Relaxed point defects in Y2Si2O7 (P-1)

Each is one defect in a periodic cell, named by the atoms that it adds and removes. Nearby atoms may have rearranged, and its site needn't be the most stable one. Unless it was free, the lattice is the bulk crystal's, which may come from another functional.

Te in place of one Si atom (O56Si15TeY16), relaxed in HSE06:
88
Lattice="-6.3989 -6.6304 -0.0028 -6.8168 6.6374 0.0143 0.2058 0.9297 -11.9933" pbc="T T T"
O -11.478 1.497 -11.97
O -4.884 1.679 -11.869
O -6.591 5.33 -11.013
O -6.475 -1.337 -10.92
O -8.497 2.819 -10.851
O -1.885 2.829 -10.821
Y -5.957 -3.576 -10.612
Y -10.881 -0.235 -10.625
Y -4.325 -0.172 -10.555
Si -0.824 -0.094 -10.625
Y -6.187 3.095 -10.605
Si -7.48 -0.096 -10.545
O -3.998 -2.494 -10.425
O -4.192 4.165 -10.437
Si -9.75 3.064 -9.872
Si -3.14 3.091 -9.851
O -6.243 -5.737 -9.783
O -2.12 -0.532 -9.787
O -6.49 0.943 -9.782
O -8.77 -0.522 -9.699
O -10.62 1.753 -9.439
O -4.001 1.791 -9.381
O -5.95 -3.125 -8.333
O -9.006 -3.029 -8.287
O -4.642 -0.63 -8.333
O -6.115 3.524 -8.285
O -9.157 3.568 -8.332
O -11.172 -0.694 -8.22
Y -12.335 1.335 -7.692
Y -5.727 1.35 -7.696
Si -5.516 -1.786 -7.561
Y -8.915 -0.772 -7.558
Y -2.299 -0.777 -7.648
O -7.981 1.241 -7.529
O -1.408 1.281 -7.524
Si -5.699 4.826 -7.439
Si -8.962 2.438 -7.139
Si -2.422 2.442 -7.112
O -6.718 -0.946 -6.861
O -6.929 5.733 -6.871
O -10.333 1.725 -6.642
O -3.787 1.73 -6.6
O -4.362 -2.227 -6.496
O -4.719 4.313 -6.209
O -8.217 3.251 -5.935
O -8.203 -3.36 -5.838
O -2.621 -0.608 -5.418
O -9.26 -0.7 -5.305
O -6.053 -4.781 -5.108
Si -3.863 -1.619 -5.08
O -6.218 1.786 -4.999
Si -10.577 -1.564 -4.87
Si -7.293 -3.869 -4.545
O -4.962 -0.616 -4.456
O -11.647 -0.454 -4.457
Si -7.473 2.753 -4.541
Y -4.029 1.434 -4.38
Y -10.612 1.518 -4.432
O -3.442 -2.937 -4.295
Y -7.233 -0.386 -4.265
Y -0.643 -0.347 -4.349
O -8.41 1.647 -3.755
O -1.828 1.655 -3.755
O -6.935 -2.568 -3.666
O -3.949 3.926 -3.711
O -7.151 4.087 -3.693
O -9.062 -0.797 -2.512
O -2.552 -0.783 -2.536
O -6.528 0.016 -2.156
O -4.326 1.513 -2.231
O -10.935 1.594 -2.244
O -6.792 6.721 -2.236
Te -3.684 -2.258 -2.121
Si -9.935 -2.133 -2.144
O -8.893 -3.172 -1.473
Si -12.223 1.095 -1.399
Si -5.61 1.11 -1.353
Y -7.072 4.57 -1.382
Y -6.99 -2.068 -1.282
Y -8.791 1.197 -1.269
Y -2.197 1.241 -1.285
O -9.073 3.472 -1.309
O -4.826 4.729 -1.221
O -6.45 -4.331 -0.979
O -6.721 2.285 -1.022
O -4.679 -1.675 -0.644
O -1.469 -0.488 -0.08
O -8.192 -0.547 -0.009

Te in place of one Si atom (O56Si15TeY16, charge -1, atomic moments summing to 0.7 μB), loosely relaxed in HSE06:
88
Lattice="-6.3989 -6.6304 -0.0028 -6.8168 6.6374 0.0143 0.2058 0.9297 -11.9933" pbc="T T T"
O -11.574 1.449 -11.908
O -3.878 1.882 -11.889
O -6.608 5.33 -10.981
O -8.211 -3.763 -10.859
O -6.448 -1.391 -10.917
O -8.534 2.8 -10.821
Y -6.011 -3.599 -10.594
Y -10.87 -0.259 -10.598
Si -7.465 -0.152 -10.619
Y -4.32 -0.217 -10.599
Si -0.827 -0.087 -10.582
O -4.003 -2.504 -10.53
Si -3.382 2.777 -10.532
Y -6.37 3.182 -10.488
O -4.275 4.121 -10.548
O -6.442 0.935 -9.94
Si -9.794 3.061 -9.865
O -2.133 -0.535 -9.765
O -6.257 -5.757 -9.716
O -8.76 -0.486 -9.744
O -10.649 1.753 -9.416
O -4.015 1.754 -9.417
O -4.646 -0.678 -8.379
O -5.864 -3.154 -8.267
O -9.229 3.597 -8.33
O -11.183 -0.729 -8.177
O -6.162 3.516 -8.228
O -9.012 -2.935 -8.043
Y -5.739 1.319 -7.74
Y -8.907 -0.856 -7.617
Y -2.384 -0.68 -7.568
Y -12.347 1.306 -7.642
Si -5.464 -1.801 -7.511
O -7.998 1.281 -7.546
O -1.391 1.305 -7.489
Si -5.723 4.81 -7.382
Si -2.482 2.428 -7.115
Si -9.001 2.458 -7.139
O -6.684 -0.942 -6.86
O -6.948 5.745 -6.835
O -3.79 1.506 -6.708
O -10.364 1.767 -6.586
O -4.306 -2.134 -6.399
O -4.826 4.254 -6.116
O -8.315 3.32 -5.924
O -8.472 -3.608 -5.618
O -9.203 -0.849 -5.379
O -2.561 -0.645 -5.287
O -6.095 -4.781 -5.107
O -6.227 1.845 -5.128
Si -10.563 -1.555 -4.871
Si -3.882 -1.537 -4.925
Si -7.467 2.784 -4.605
Si -7.344 -3.934 -4.474
O -11.563 -0.371 -4.483
O -4.97 -0.445 -4.497
Y -7.207 -0.345 -4.399
Y -4.015 1.6 -4.43
Y -10.667 1.682 -4.358
Y -7.394 6.278 -4.328
O -3.704 -2.814 -3.992
O -8.438 1.666 -3.882
O -6.944 -2.57 -3.721
O -4.041 3.929 -3.679
O -7.08 4.082 -3.722
O -1.77 1.577 -3.599
O -9.052 -0.869 -2.569
O -2.417 -0.907 -2.406
O -13.071 0.09 -2.25
O -6.67 0.112 -2.346
O -4.307 1.284 -2.33
Si -9.943 -2.158 -2.144
O -10.808 1.551 -2.136
Te -3.389 -2.297 -1.587
O -8.932 -3.231 -1.508
Y -7.04 -2.077 -1.445
Si -12.157 1.112 -1.359
Y -8.55 1.069 -1.4
O -8.64 3.282 -1.445
Y -6.942 4.673 -1.366
Si -5.402 0.691 -1.286
Y -2.221 1.199 -1.286
O -4.78 4.735 -1.163
O -6.358 -4.274 -1.024
O -5.23 -0.906 -0.765
O -6.44 1.81 -0.632
O -8.228 -0.663 -0.079
O -1.377 -0.488 -0.06

Te in place of one Si atom (O56Si15TeY16, charge -2), loosely relaxed in HSE06:
88
Lattice="-6.3989 -6.6304 -0.0028 -6.8168 6.6374 0.0143 0.2058 0.9297 -11.9933" pbc="T T T"
O -11.52 1.463 -11.887
O -3.856 1.938 -11.908
O -6.615 5.328 -10.964
O -6.453 -1.41 -10.929
O -8.211 -3.731 -10.806
O -8.536 2.792 -10.796
Y -6.022 -3.619 -10.604
Y -10.865 -0.254 -10.599
Si -7.461 -0.16 -10.647
Y -4.286 -0.216 -10.631
Si -0.797 -0.063 -10.565
O -4.022 -2.535 -10.482
Si -3.387 2.8 -10.538
Y -6.372 3.174 -10.505
O -4.281 4.142 -10.543
O -6.464 0.937 -9.951
O -8.754 -0.495 -9.763
O -2.114 -0.496 -9.76
Si -9.794 3.042 -9.842
O -6.207 -5.768 -9.682
O -10.611 1.72 -9.375
O -4.038 1.778 -9.435
O -4.667 -0.665 -8.433
O -5.864 -3.162 -8.269
O -9.224 3.603 -8.321
O -11.18 -0.736 -8.157
O -6.167 3.516 -8.246
O -9.023 -2.928 -8.027
Y -5.744 1.314 -7.775
Si -5.461 -1.79 -7.551
Y -8.914 -0.837 -7.632
Y -2.401 -0.677 -7.569
Y -12.342 1.302 -7.608
O -8.002 1.286 -7.544
O -1.395 1.313 -7.501
Si -5.733 4.8 -7.381
Si -2.489 2.424 -7.116
Si -8.998 2.468 -7.127
O -6.686 -0.944 -6.892
O -6.963 5.738 -6.855
O -3.798 1.493 -6.735
O -10.356 1.779 -6.57
O -4.27 -2.073 -6.468
O -4.856 4.223 -6.112
O -8.279 3.329 -5.934
O -8.495 -3.639 -5.607
O -9.208 -0.891 -5.402
O -2.571 -0.611 -5.28
O -6.108 -4.79 -5.121
O -6.225 1.832 -5.12
Si -10.575 -1.576 -4.879
Si -3.882 -1.545 -4.949
Si -7.465 2.774 -4.604
Si -7.351 -3.949 -4.477
O -4.983 -0.461 -4.524
O -11.574 -0.386 -4.516
Y -7.218 -0.35 -4.419
Y -4.01 1.57 -4.441
Y -10.677 1.691 -4.324
Y -7.406 6.25 -4.295
O -3.695 -2.853 -4.109
O -8.441 1.653 -3.9
O -6.952 -2.577 -3.742
O -4.044 3.916 -3.68
O -7.078 4.061 -3.71
O -1.759 1.566 -3.586
O -9.053 -0.879 -2.591
O -6.681 0.142 -2.381
O -2.375 -0.905 -2.336
O -4.313 1.276 -2.344
O -13.04 0.063 -2.25
Si -9.942 -2.163 -2.145
O -10.789 1.478 -2.136
O -8.916 -3.227 -1.51
Y -6.996 -2.09 -1.472
Si -12.137 1.082 -1.351
Y -8.574 1.082 -1.423
O -8.67 3.264 -1.371
Y -6.994 4.642 -1.358
Te -3.423 -2.218 -1.347
Si -5.44 0.731 -1.312
Y -2.205 1.185 -1.289
O -4.788 4.721 -1.17
O -6.352 -4.31 -1.019
O -5.357 -0.806 -0.684
O -6.449 1.866 -0.663
O -8.23 -0.666 -0.102
O -1.235 -0.372 -0.023

Te in place of one Si atom (O56Si15TeY16, charge -3, atomic moments summing to 0.7 μB), relaxed in HSE06:
88
Lattice="-6.3989 -6.6304 -0.0028 -6.8168 6.6374 0.0143 0.2058 0.9297 -11.9933" pbc="T T T"
O -3.855 1.968 -11.958
O -11.478 1.516 -11.856
O -6.636 5.324 -10.961
O -6.493 -1.42 -10.905
O -8.228 -3.744 -10.765
O -8.556 2.8 -10.783
Y -6.054 -3.62 -10.602
Y -10.876 -0.263 -10.629
Y -4.315 -0.261 -10.621
Si -7.493 -0.16 -10.646
Si -0.801 -0.061 -10.565
Si -3.409 2.79 -10.566
O -4.301 4.135 -10.553
Y -6.386 3.175 -10.519
O -4.061 -2.552 -10.366
O -6.511 0.937 -9.934
O -8.783 -0.509 -9.762
O -2.128 -0.487 -9.769
Si -9.808 3.017 -9.809
O -6.205 -5.774 -9.677
O -4.085 1.764 -9.477
O -10.589 1.678 -9.331
O -4.691 -0.663 -8.416
O -5.889 -3.18 -8.256
O -6.171 3.497 -8.258
O -9.213 3.587 -8.3
O -9.055 -2.93 -8.055
O -11.185 -0.751 -8.149
Y -5.759 1.306 -7.775
Y -8.932 -0.847 -7.634
Y -2.399 -0.688 -7.575
Y -12.347 1.288 -7.594
Si -5.481 -1.805 -7.548
O -8.01 1.267 -7.524
O -1.408 1.311 -7.519
Si -5.749 4.785 -7.393
Si -2.494 2.432 -7.137
Si -9.002 2.452 -7.109
O -6.709 -0.967 -6.886
O -6.989 5.722 -6.906
O -3.805 1.511 -6.748
O -4.283 -2.095 -6.479
O -10.358 1.766 -6.549
O -4.883 4.206 -6.115
O -8.267 3.318 -5.931
O -8.475 -3.604 -5.651
O -9.233 -0.902 -5.401
O -2.607 -0.599 -5.312
O -6.231 1.786 -5.154
O -6.101 -4.761 -5.145
Si -3.893 -1.563 -4.961
Si -10.605 -1.586 -4.881
Si -7.451 2.744 -4.612
Si -7.348 -3.927 -4.51
O -5.002 -0.486 -4.541
O -11.602 -0.392 -4.544
Y -4.018 1.54 -4.458
Y -7.236 -0.365 -4.406
Y -10.701 1.671 -4.305
Y -0.657 -0.409 -4.23
O -3.687 -2.876 -4.138
O -8.445 1.637 -3.91
O -6.958 -2.567 -3.748
O -4.052 3.909 -3.683
O -7.006 3.999 -3.724
O -1.783 1.614 -3.626
O -9.074 -0.874 -2.588
O -1.975 -0.851 -2.524
O -6.685 0.14 -2.382
O -4.314 1.195 -2.371
O -12.907 0.113 -2.262
Si -9.958 -2.164 -2.138
O -10.745 1.533 -2.111
O -8.93 -3.243 -1.523
Y -7.012 -2.096 -1.462
Y -8.584 1.125 -1.417
Y -2.197 1.116 -1.362
O -8.76 3.316 -1.353
Y -7.076 4.677 -1.415
Te -3.551 -2.167 -1.32
Si -5.449 0.733 -1.294
Si -12.091 1.13 -1.324
O -4.804 4.722 -1.163
O -6.368 -4.31 -0.998
O -6.462 1.896 -0.689
O -5.493 -0.754 -0.566
O -8.282 -0.661 -0.093
O -1.212 -0.334 -0.009

Te in place of one Si atom (O56Si15TeY16, charge -4), loosely relaxed in HSE06:
88
Lattice="-6.3989 -6.6304 -0.0028 -6.8168 6.6374 0.0143 0.2058 0.9297 -11.9933" pbc="T T T"
O -11.388 1.503 -11.962
O -0.94 0.865 -11.806
O -6.134 -1.347 -11.297
O -6.581 5.243 -11.179
O -8.204 -3.567 -10.787
O -8.476 2.728 -10.831
Y -4.192 -0.17 -10.705
Y -6.115 2.96 -10.664
Y -5.913 -3.65 -10.619
Y -10.862 -0.26 -10.637
Si -7.511 6.473 -10.615
O -3.945 -2.541 -10.512
Si -7.288 -0.368 -10.473
O -4.205 4.137 -10.444
O -8.835 -0.465 -9.879
O -6.342 0.902 -9.941
Si -9.732 3.021 -9.892
Si -3.11 3.114 -9.861
O -2.025 -0.613 -9.843
O -12.883 0.671 -9.656
O -3.889 1.746 -9.492
O -10.598 1.728 -9.446
O -6.868 -1.341 -8.992
O -4.536 -0.594 -8.491
O -9.147 3.55 -8.386
O -9.046 -3.112 -8.273
O -6.018 3.461 -8.284
O -5.72 -3.315 -8.235
O -11.025 -0.78 -8.168
Si -5.604 -1.724 -7.805
Y -8.632 -0.87 -7.74
O -7.954 1.254 -7.663
Y -5.685 1.271 -7.72
Y -2.384 -0.853 -7.629
Y -12.263 1.238 -7.628
O -1.391 1.203 -7.563
Si -5.603 4.766 -7.436
Si -8.974 2.396 -7.214
Si -2.418 2.341 -7.131
O -6.853 5.669 -6.894
O -4.259 -1.987 -6.655
O -6.561 -0.919 -6.669
O -3.751 1.601 -6.612
O -10.312 1.715 -6.643
O -4.696 4.23 -6.157
O -8.306 3.257 -6.015
O -8.195 -3.421 -5.899
O -9.109 -0.757 -5.461
O -2.465 -0.774 -5.352
O -6.217 1.845 -5.331
O -6.041 -4.821 -5.184
Si -3.898 -1.555 -5.117
Si -10.451 -1.493 -4.97
Si -7.426 2.754 -4.714
Si -7.273 -3.906 -4.612
O -11.51 -0.369 -4.578
O -4.897 -0.402 -4.607
Y -7.108 -0.373 -4.393
Y -10.543 1.684 -4.377
Y -7.331 6.319 -4.423
O -3.838 -2.898 -4.294
Y -4.135 1.677 -4.254
O -8.321 1.644 -3.914
O -7.146 4.132 -3.919
O -6.92 -2.581 -3.784
O -1.781 1.619 -3.813
O -3.823 4.059 -3.754
O -5.537 2.405 -2.665
O -8.916 -0.787 -2.506
O -6.349 -0.138 -2.258
O -3.913 0.733 -2.304
O -10.927 1.37 -2.27
Si -9.835 -2.081 -2.176
O -6.786 6.507 -2.241
Y -6.789 4.013 -1.654
O -8.876 -3.232 -1.58
Te -3.277 -1.724 -1.631
Si -5.456 1.095 -1.596
Y -6.94 -2.101 -1.438
Si -12.228 0.936 -1.425
O -8.896 3.32 -1.37
O -11.085 -1.845 -1.206
O -6.412 -4.43 -1.086
Y -8.861 1.098 -1.057
Y -2.172 1.235 -1.132
O -6.809 1.909 -0.784
O -4.801 0.776 -0.068
O -8.058 -0.742 0.001

Cl in place of one O atom (ClO55Si16Y16, charge +1), loosely relaxed in r2SCAN:
88
Lattice="-6.3989 -6.6304 -0.0028 -6.8168 6.6374 0.0143 0.2058 0.9297 -11.9933" pbc="T T T"
O -8.06 0.381 -11.959
O -4.913 1.416 -11.888
O -11.505 1.531 -11.941
O -6.407 -1.315 -11.024
O -6.564 5.301 -10.991
O -8.49 2.862 -10.875
O -1.881 2.779 -10.845
Y -10.833 -0.263 -10.654
Y -5.982 -3.599 -10.62
Si -0.822 -0.135 -10.63
Y -6.168 3.038 -10.573
Si -7.463 -0.138 -10.547
O -4.187 4.101 -10.483
O -4.01 -2.508 -10.433
Y -4.326 -0.224 -10.417
Si -9.75 3.047 -9.885
Si -3.133 3.044 -9.865
O -6.265 -5.745 -9.794
O -2.116 -0.573 -9.778
O -8.72 -0.641 -9.693
O -6.483 0.87 -9.723
O -10.574 1.707 -9.45
O -4.009 1.749 -9.382
O -9.001 -3.074 -8.311
O -5.918 -3.148 -8.288
O -9.209 3.551 -8.326
O -11.159 -0.746 -8.248
O -4.547 -0.735 -8.173
O -6.124 3.478 -8.24
Y -12.342 1.282 -7.708
Y -2.224 -0.834 -7.615
Y -5.751 1.296 -7.612
Y -8.911 -0.828 -7.547
O -8.014 1.236 -7.482
O -1.397 1.251 -7.488
Si -5.501 -1.856 -7.428
Si -5.672 4.791 -7.429
Si -9.036 2.41 -7.14
Si -2.42 2.42 -7.115
O -6.715 -0.943 -6.826
O -6.888 5.71 -6.836
O -10.396 1.683 -6.638
O -3.781 1.716 -6.591
O -4.55 -2.375 -6.18
O -4.696 4.31 -6.175
O -8.223 -3.322 -5.865
O -8.442 3.289 -5.883
O -2.633 -0.7 -5.419
O -9.24 -0.707 -5.292
O -6.071 -4.739 -5.089
O -6.271 1.879 -5.127
Si -3.962 -1.487 -4.956
Si -10.585 -1.5 -4.863
Si -7.316 -3.815 -4.563
Si -7.517 2.804 -4.591
O -11.623 -0.362 -4.462
O -4.994 -0.383 -4.454
Y -0.646 -0.281 -4.357
Y -10.686 1.634 -4.412
Y -4.084 1.674 -4.368
Y -7.253 -0.319 -4.303
O -3.644 -2.675 -3.833
O -8.441 1.691 -3.793
O -1.862 1.722 -3.769
O -7.13 4.126 -3.755
O -6.936 -2.51 -3.697
O -4.038 3.988 -3.672
O -2.33 -0.743 -2.68
O -9.022 -0.83 -2.488
Si -2.95 -2.177 -2.426
O -6.604 0.052 -2.157
O -4.299 1.434 -2.203
O -10.889 1.601 -2.219
O -6.734 6.736 -2.236
Si -9.958 -2.117 -2.124
O -8.851 3.439 -1.642
O -8.967 -3.225 -1.495
Y -7.163 -2.065 -1.368
Si -12.197 1.134 -1.391
Y -6.944 4.584 -1.353
Si -5.591 1.043 -1.333
Y -8.754 1.212 -1.285
Y -2.145 1.191 -1.316
Cl -4.513 -2.053 -1.103
O -11.169 -1.833 -1.128
O -6.482 -4.324 -1.003
O -6.603 2.277 -0.936
O -1.494 -0.579 -0.104

Cl in place of one O atom (ClO55Si16Y16, charge -1), loosely relaxed in r2SCAN:
88
Lattice="-6.3989 -6.6304 -0.0028 -6.8168 6.6374 0.0143 0.2058 0.9297 -11.9933" pbc="T T T"
O -1.568 0.353 -11.914
O -11.5 1.521 -11.874
O -6.49 5.387 -11.075
O -6.238 -1.208 -11.045
Y -3.874 -0.281 -11
O -8.132 -3.657 -10.896
O -8.394 2.849 -10.927
Y -10.736 -0.288 -10.738
O -3.884 -2.593 -10.608
Si -7.372 -0.105 -10.584
Si -0.783 -0.142 -10.568
Y -6.106 3.021 -10.628
Y -5.916 -3.503 -10.503
O -4.138 4.088 -10.508
Si -9.666 2.983 -9.952
Si -3.042 3.025 -9.964
O -6.276 -5.689 -9.775
O -1.918 -0.793 -9.651
O -8.605 -0.713 -9.728
O -6.61 1.033 -9.718
O -3.774 1.623 -9.693
O -10.469 1.639 -9.492
Cl -4.63 -0.845 -8.524
O -9.198 3.465 -8.366
O -9.049 -3.18 -8.329
O -6.074 3.417 -8.26
O -11.139 -0.817 -8.243
O -6.026 -3.324 -8.049
Y -8.927 -0.936 -7.586
Y -12.434 1.148 -7.648
Y -5.961 1.217 -7.593
Y -2.2 -1.032 -7.498
O -1.497 1.127 -7.445
O -8.165 1.151 -7.409
Si -5.65 4.717 -7.42
Si -2.596 2.253 -7.177
Si -9.15 2.369 -7.135
O -6.871 5.641 -6.858
O -3.977 1.54 -6.755
O -6.796 -0.976 -6.717
Si -6.101 -2.503 -6.606
O -10.524 1.728 -6.6
O -4.475 -2.28 -6.127
O -4.74 4.267 -6.116
O -8.504 3.314 -5.929
O -8.682 -3.59 -5.758
O -9.261 -0.742 -5.348
O -2.609 -0.657 -5.308
O -6.332 1.921 -5.167
O -6.095 -4.922 -5.06
Si -7.225 -3.679 -4.796
Si -10.592 -1.496 -4.83
Si -3.965 -1.42 -4.843
Si -7.562 2.845 -4.615
Y -3.962 1.783 -4.461
O -11.619 -0.361 -4.399
O -4.996 -0.276 -4.436
Y -10.751 1.7 -4.354
Y -7.292 -0.278 -4.318
Y -0.681 -0.206 -4.234
O -8.498 1.751 -3.811
O -7.16 4.145 -3.758
O -3.742 -2.592 -3.688
O -6.99 -2.463 -3.683
O -1.758 1.793 -3.729
O -4 4.015 -3.633
O -9.069 -0.7 -2.544
O -2.361 -0.736 -2.532
O -4.265 1.557 -2.269
Si -3.224 -2.066 -2.159
O -6.6 0.139 -2.226
O -10.895 1.586 -2.175
Si -9.877 -2.044 -2.103
O -6.777 6.757 -2.091
O -8.826 -3.09 -1.47
O -9.01 3.508 -1.504
Y -6.842 -2.031 -1.385
Si -5.57 1.127 -1.44
Y -2.089 1.316 -1.375
Y -7.045 4.577 -1.392
Si -12.173 1.149 -1.307
Y -8.728 1.255 -1.31
O -4.512 -1.83 -1.231
O -11.147 -1.822 -1.141
O -6.603 2.349 -1.02
O -6.396 -4.271 -0.941
O -8.206 -0.554 -0.012
O -5.147 0.552 0.001

Cl in place of one O atom (ClO55Si16Y16, atomic moments summing to 0.6 μB), loosely relaxed in r2SCAN:
88
Lattice="-6.3989 -6.6304 -0.0028 -6.8168 6.6374 0.0143 0.2058 0.9297 -11.9933" pbc="T T T"
O -4.921 1.483 -11.983
O -1.599 0.319 -11.906
O -11.496 1.52 -11.895
O -6.496 5.379 -11.075
O -6.241 -1.21 -11.038
Y -3.902 -0.303 -10.958
O -8.166 -3.69 -10.927
O -8.416 2.837 -10.935
Y -10.72 -0.304 -10.76
Y -5.923 -3.522 -10.567
O -3.904 -2.597 -10.578
Si -0.795 -0.16 -10.565
Si -7.376 -0.106 -10.572
Y -6.122 3.024 -10.636
O -4.146 4.074 -10.488
Si -9.682 2.967 -9.95
Si -3.05 3.007 -9.953
O -6.292 -5.688 -9.795
O -8.604 -0.719 -9.715
O -6.607 1.033 -9.71
O -1.923 -0.81 -9.636
O -3.785 1.61 -9.649
O -10.483 1.62 -9.496
Cl -4.593 -0.815 -8.468
O -9.193 3.442 -8.37
O -9.001 -3.187 -8.334
O -11.133 -0.816 -8.262
O -6.08 3.434 -8.253
O -5.973 -3.322 -8.152
Y -12.406 1.134 -7.696
Y -8.933 -0.946 -7.582
Y -5.924 1.27 -7.603
Y -2.138 -1.072 -7.486
O -8.135 1.138 -7.387
O -1.464 1.11 -7.429
Si -5.626 4.725 -7.417
Si -2.534 2.263 -7.166
Si -9.138 2.348 -7.141
Si -5.949 -2.409 -6.805
O -6.834 5.649 -6.828
O -6.792 -0.999 -6.704
O -3.938 1.621 -6.711
O -10.522 1.717 -6.614
O -4.434 -2.312 -6.109
O -4.69 4.285 -6.126
O -8.508 3.319 -5.94
O -8.513 -3.519 -5.795
O -9.259 -0.698 -5.343
O -2.597 -0.665 -5.313
O -6.332 1.942 -5.167
O -6.137 -4.801 -5.051
Si -10.591 -1.451 -4.834
Si -3.952 -1.408 -4.829
Si -7.361 -3.799 -4.598
Si -7.575 2.857 -4.619
O -5.005 -0.269 -4.468
Y -4.062 1.809 -4.451
O -11.637 -0.317 -4.436
Y -10.755 1.752 -4.367
Y -7.306 -0.262 -4.317
Y -0.685 -0.237 -4.229
O -6.982 -2.467 -3.761
O -8.505 1.763 -3.817
O -7.163 4.157 -3.766
O -3.76 -2.579 -3.674
O -1.85 1.753 -3.681
O -4.009 4.042 -3.648
O -9.063 -0.702 -2.544
O -2.379 -0.738 -2.523
O -4.294 1.568 -2.265
O -6.593 0.118 -2.226
O -10.914 1.582 -2.201
Si -3.237 -2.068 -2.14
Si -9.879 -2.042 -2.108
O -6.79 6.738 -2.103
O -8.821 -3.098 -1.501
O -9.019 3.501 -1.504
Y -6.851 -2.026 -1.361
Si -5.585 1.117 -1.426
Y -7.05 4.561 -1.382
Si -12.187 1.137 -1.33
Y -8.754 1.251 -1.297
Y -2.142 1.295 -1.314
O -4.519 -1.839 -1.202
O -11.146 -1.833 -1.141
O -6.417 -4.284 -0.963
O -6.627 2.33 -1.011
O -8.209 -0.566 -0.006

Cl in place of one O atom (ClO55Si16Y16, charge -3), loosely relaxed in r2SCAN:
88
Lattice="-6.3989 -6.6304 -0.0028 -6.8168 6.6374 0.0143 0.2058 0.9297 -11.9933" pbc="T T T"
O -1.487 0.372 -11.953
O -11.406 1.55 -11.952
O -6.301 -1.224 -11.057
O -6.527 5.374 -11.019
Y -4.072 -0.257 -10.769
O -8.147 -3.681 -10.732
Y -5.845 -3.49 -10.663
Y -10.768 -0.228 -10.726
O -8.327 2.926 -10.716
O -3.829 -2.5 -10.575
Si -7.398 -0.072 -10.603
Si -0.784 -0.095 -10.576
Y -6.066 3.073 -10.624
O -4.096 4.196 -10.492
O -6.192 -5.659 -9.869
O -6.521 1.019 -9.804
Si -9.63 3.116 -9.798
Si -3.051 3.16 -9.807
O -8.652 -0.585 -9.742
O -2.002 -0.589 -9.68
O -3.938 1.823 -9.556
O -10.471 1.742 -9.467
O -4.569 -0.521 -8.615
O -5.66 -2.964 -8.531
O -6.067 3.57 -8.365
O -11.144 -0.696 -8.281
O -9.062 -2.997 -8.184
O -9.291 3.705 -8.226
Y -12.277 1.354 -7.809
Y -5.806 1.369 -7.743
Si -5.29 -1.626 -7.593
Y -2.443 -0.612 -7.569
Y -8.961 -0.333 -7.588
O -1.325 1.418 -7.544
Si -5.696 4.851 -7.462
O -8.022 1.59 -7.349
O -6.669 -0.733 -7.146
Si -2.47 2.428 -7.069
O -6.896 5.831 -6.954
O -3.784 1.501 -6.777
Si -9.131 2.773 -6.805
O -10.322 1.505 -6.651
O -4.814 4.251 -6.186
Cl -5.855 -3.236 -5.95
O -7.912 3.47 -5.811
O -8.537 -3.73 -5.54
Si -3.844 -1.836 -5.353
O -9.114 -0.999 -5.434
O -2.588 -0.628 -5.296
Si -10.528 -1.613 -4.896
O -6.14 1.694 -4.919
O -5.011 -0.749 -4.7
O -11.511 -0.413 -4.519
Y -3.956 1.201 -4.46
Si -7.343 2.717 -4.48
O -6.256 -5.113 -4.402
Y -7.185 -0.444 -4.392
Y -10.815 1.774 -4.433
Si -7.467 -4.012 -4.267
Y -7.448 6.102 -4.206
O -8.457 1.651 -3.869
O -3.725 -2.7 -3.742
O -3.987 3.932 -3.663
O -7.136 -2.608 -3.542
O -6.962 3.945 -3.499
O -2.018 1.588 -3.423
O -2.379 -0.863 -2.486
O -9.095 -0.808 -2.499
O -10.929 1.504 -2.263
O -4.358 1.46 -2.302
Si -3.325 -2.167 -2.212
O -6.603 0.028 -2.248
Si -9.958 -2.144 -2.118
O -6.749 6.571 -2.092
O -9.114 3.407 -1.495
O -8.924 -3.168 -1.388
Y -6.933 -2.088 -1.368
Si -5.625 1.046 -1.433
Si -12.202 1.053 -1.398
Y -8.807 1.184 -1.403
O -4.604 -1.906 -1.255
Y -2.263 1.217 -1.258
Y -7.152 4.499 -1.319
O -4.819 4.722 -1.134
O -6.469 -4.389 -1.02
O -6.683 2.23 -0.98
O -8.2 -0.508 -0.03
O -5.046 0.556 -0.009
